Relaxed structures: amorphous Sn62Al38 oxide

A learned potential made each cell by melting and quenching, and DFT then relaxed it at 0 K.

A cell of the glass, with its volume free (Al14O65Sn22), relaxed in r2SCAN+rVV10:
101
Lattice="10.8068 0 0 0 10.8068 0 0 0 10.8068" pbc="T T T"
O 2.243 3.155 0.244
Sn 8.904 0.965 0.318
O 4.505 1.066 0.27
O 7.784 2.495 0.308
Sn 10.149 5.474 0.358
O 9.512 9.862 0.497
Al 6.991 6.497 0.606
O 8.008 7.932 0.606
Sn 3.841 7.743 0.725
Sn 4 3.88 1.042
Al 7.77 3.908 1.348
Sn 1.038 1.728 1.399
Sn 5.725 10.66 1.357
O 5.885 3.762 1.564
O 9.644 4.064 1.727
O 0.843 5.532 1.664
O 3.635 5.749 1.743
O 5.072 8.852 1.733
O 1.965 0.067 1.751
Al 8.742 9.058 1.939
O 9.952 1.349 2.117
O 2.294 7.938 2.1
O 7.162 5.713 2.204
O 7.488 10.358 2.457
Al 2.147 6.226 2.568
Al 1.511 9.452 2.628
O 3.913 2.839 2.758
O 1.26 3.037 2.843
O 10.583 9.038 2.804
O 7.705 3.05 3.032
Al 0.088 4.509 3.088
O 5.175 0.438 3.223
O 8.309 8.033 3.331
Al 9.159 2.175 3.46
Sn 5.789 3.384 3.614
O 9.952 5.979 3.584
Sn 7.984 6.128 3.931
O 1.789 5.202 3.993
O 2.41 9.718 4.195
Al 3.814 0.03 4.35
Sn 2.672 3.169 4.346
O 10.122 3.34 4.397
O 8.701 0.834 4.477
Sn 10.078 7.939 4.456
Sn 6.843 10.717 4.505
O 4.361 4.23 4.868
O 6.73 4.91 4.872
O 3.038 1.384 5.023
O 1.166 7.472 5.036
O 6.173 1.973 5.05
O 5.059 9.928 5.353
Al 1.606 9.088 5.648
O 8.105 9.388 5.621
O 3.644 6.773 5.702
O 8.815 6.892 5.653
O 10.682 9.554 5.667
Al 9.293 10.743 5.887
O 1.754 3.683 6.033
Sn 5.247 5.646 6.142
Sn 1.84 5.835 6.148
O 6.311 7.473 6.104
Sn 10.546 3.241 6.393
O 10.377 1.117 6.613
O 7.607 0.649 6.745
Sn 7.079 2.624 6.728
O 10.785 5.242 6.782
Al 7.948 7.923 6.833
Sn 4.682 8.562 6.84
O 8.692 3.594 7.007
O 2.725 9.05 7.025
O 5.721 4.116 7.349
O 1.122 7.143 7.768
O 4.879 6.879 7.98
O 2.968 5.037 8.055
O 0.585 2.636 8.176
O 8.963 7.071 8.18
O 5.042 10.164 8.238
Al 10.504 6.19 8.287
O 7.621 9.031 8.319
O 6.187 1.975 8.5
Sn 6.968 0.093 8.608
Sn 0.039 0.73 8.574
O 1.898 0.003 8.683
O 3.459 2.27 8.663
Al 4.947 3.2 8.664
O 10.666 9.449 8.773
Sn 1.751 8.588 8.968
O 8.883 0.711 9.076
Sn 1.914 3.694 9.096
Al 4.145 6.014 9.286
Sn 3.678 0.359 9.421
O 0.222 4.858 9.47
Sn 9.07 8.521 9.728
O 4.549 4.351 9.938
O 2.77 6.881 10.028
O 10.554 7.219 10.214
O 3.188 9.317 10.247
O 0.069 1.473 10.501
O 5.399 6.713 10.638
O 6.989 10.64 10.61
O 8.127 5.253 10.772

A cell of the glass, with its volume free (Al14O67Sn23), relaxed in r2SCAN+rVV10:
104
Lattice="10.6239 0 0 0 10.6239 0 0 0 10.6239" pbc="T T T"
O 6.443 7.066 0.149
Sn 1.354 0.622 0.242
Sn 7.345 9.058 0.32
O 5.201 3.483 0.385
O 10.21 3.46 0.607
Al 3.976 9.71 0.593
O 4.983 0.65 1.002
Al 9.438 4.992 1.016
O 7.679 4.852 1.152
O 9.085 8.581 1.237
Al 9.337 1.952 1.338
Sn 3.395 4.15 1.328
O 3.729 7.962 1.449
O 7.432 2.126 1.456
O 2.516 2.321 1.474
O 2.68 10.325 1.739
O 5.09 5.308 1.85
O 0.862 8.101 1.769
O 0.173 0.61 1.929
Sn 5.551 7.238 2.11
O 6.403 9.09 2.178
Sn 6.451 3.739 2.389
O 2.249 5.536 2.41
Al 2.337 7.375 2.443
Sn 3.809 1.161 2.566
O 9.969 5.373 2.625
Sn 10.033 9.058 2.962
O 9.537 2.435 3.113
O 4.567 3.035 3.06
O 7.18 6.623 3.324
O 8.579 10.389 3.31
Al 0.878 4.963 3.396
Sn 0.603 1.381 3.728
O 1.442 3.337 3.761
O 4.757 7.14 3.914
O 4.863 0.173 3.971
O 7.634 3.996 3.999
Sn 6.778 10.225 4.008
O 2.049 7.343 4.219
O 2.609 1.159 4.333
Sn 8.818 5.77 4.284
O 9.735 7.674 4.415
O 0.459 10.027 4.393
Al 8.593 2.506 4.672
Al 6.329 7.047 4.857
O 7.155 1.444 4.968
O 0.177 5.371 4.972
Sn 2.972 3.173 5.054
O 3.943 4.857 5.25
Al 3.531 7.197 5.254
O 6.587 8.73 5.288
O 10.064 1.417 5.391
Al 3.813 0.093 5.605
O 3.763 8.926 5.645
Sn 0.664 7.143 5.845
O 7.676 6.325 5.864
O 4.263 2.045 6.099
O 9.19 3.533 6.086
Al 10.433 10.253 6.151
O 5.139 6.842 6.266
O 1.683 2.731 6.566
O 5.38 10.506 6.606
O 2.465 6.578 6.709
Al 5.256 8.754 6.744
O 0.975 8.958 6.71
Sn 6.18 1.629 6.834
O 6.445 3.705 6.837
Al 10.562 2.425 6.901
O 8.916 9.579 6.923
Sn 4.98 5.009 7.006
O 2.768 0.255 7.162
O 10.047 6.777 7.343
Sn 8.324 7.622 7.507
O 0.078 0.715 7.594
O 7.941 1.578 7.71
Sn 8.277 3.847 7.86
Sn 3.075 2.04 8.037
O 3.555 4.066 8.005
O 6.504 8.224 7.99
O 4.04 8.381 8.151
O 0.803 4.733 8.336
Sn 2.23 9.244 8.289
O 9.916 2.961 8.527
O 7.689 5.678 8.537
Sn 2.375 5.741 8.648
Sn 9.116 0.18 8.737
O 5.032 1.728 8.657
O 4.919 5.955 8.997
Al 5.303 7.75 9.22
O 1.78 7.512 9.428
O 8.753 8.609 9.386
O 1.693 2.158 9.519
O 7.215 3.321 9.522
Al 0.571 3.623 9.671
O 0.528 9.692 9.664
O 2.961 10.357 9.862
O 7.394 0.19 9.973
Sn 6.484 5.094 10.142
O 5.368 9.133 10.3
Sn 6.158 1.746 10.372
O 2.268 4.695 10.427
O 9.802 1.043 10.451
O 9.969 6.089 10.457
Sn 10.559 7.92 10.46

A cell of the glass, with its volume free (Al14O65Sn22), relaxed in r2SCAN+rVV10:
101
Lattice="10.5999 0 0 0 10.5999 0 0 0 10.5999" pbc="T T T"
O 3.199 2.231 0.064
O 5.766 2.918 0.419
O 6.484 5.618 0.518
O 5.602 8.102 0.516
Sn 4.618 6.338 0.647
O 2.425 7.612 0.627
O 6.287 0.281 0.89
O 3.596 4.591 0.939
Al 5.022 9.681 0.974
O 9.695 5.658 1.183
O 0.828 3.524 1.255
Sn 8.644 7.35 1.394
O 3.311 9.999 1.446
Sn 4.363 2.884 1.923
O 8.357 1.36 1.955
Al 1.614 7.653 2.223
O 10.509 8.082 2.173
O 8.276 9.158 2.192
O 4.699 6.561 2.625
Sn 0.229 4.756 2.743
O 8.944 3.819 2.838
O 1.858 6.018 2.838
Sn 6.988 0.145 2.862
Sn 2.227 0.155 2.937
O 0.227 0.285 2.947
O 2.881 2.009 2.904
O 5.551 9.354 2.899
O 7.63 6.589 2.982
Al 9.758 9.416 3.228
O 5.538 1.649 3.252
O 2.151 8.758 3.508
Sn 9.475 1.877 3.661
O 4.328 3.908 3.753
O 0.568 3.132 3.884
Sn 6.1 7.638 3.925
Sn 3.581 5.751 4.099
O 8.541 0.024 4.189
Sn 7.993 4.89 4.249
O 9.958 5.789 4.27
O 3.208 0.178 4.737
O 7.89 2.656 4.771
O 4.222 7.578 4.818
O 6.2 5.707 4.878
O 9.921 8.649 4.866
Sn 4.38 1.992 4.956
Al 3.162 9.01 5.13
O 1.976 5.49 5.319
O 7.128 8.523 5.338
O 10.559 1.398 5.54
Al 1.077 2.725 5.474
Sn 0.418 7.046 5.482
O 2.782 2.839 5.913
Al 8.541 9.368 5.909
O 5.601 0.765 6.13
O 1.936 8.147 6.109
O 5.578 3.276 6.343
O 8.069 4.73 6.3
Sn 7.192 2.025 6.595
O 8.331 0.353 6.738
O 4.191 5.701 6.708
O 0.57 3.778 6.813
O 4.107 9.162 6.774
Sn 6.162 5.213 6.926
O 10.035 6.205 6.957
Al 9.836 1.183 7.131
Sn 2.464 4.559 7.119
Al 9.533 4.397 7.275
O 9.414 8.86 7.52
O 8.935 2.664 7.574
Sn 3.425 7.485 7.586
O 0.542 0.381 7.988
O 1.906 6.234 8.017
O 7.008 6.7 7.988
Sn 5.11 10.4 7.983
O 3.595 1.321 8.13
Sn 8.976 7.126 8.425
O 6.507 9.213 8.531
O 6.359 1.438 8.738
O 6.142 4.14 8.726
O 3.259 4.001 8.863
O 9.148 5.073 8.927
O 2.304 8.468 8.917
Al 10.373 9.657 9.062
Sn 4.746 2.69 9.179
O 4.64 6.854 9.189
Sn 1.883 1.223 9.272
O 0.905 2.933 9.432
Al 6.293 7.733 9.412
Al 1.442 6.999 9.621
O 10.504 7.893 9.627
O 9.14 0.125 9.728
O 4.23 10.026 9.859
O 7.985 7.619 10.142
O 1.222 5.375 10.239
Al 6.912 4.187 10.325
O 1.218 10.287 10.342
Sn 10.124 4.174 10.418
Al 2.706 9.287 10.44
Sn 7.785 1.176 10.539
O 8.343 3.14 10.46
Al 2.229 3.906 10.504
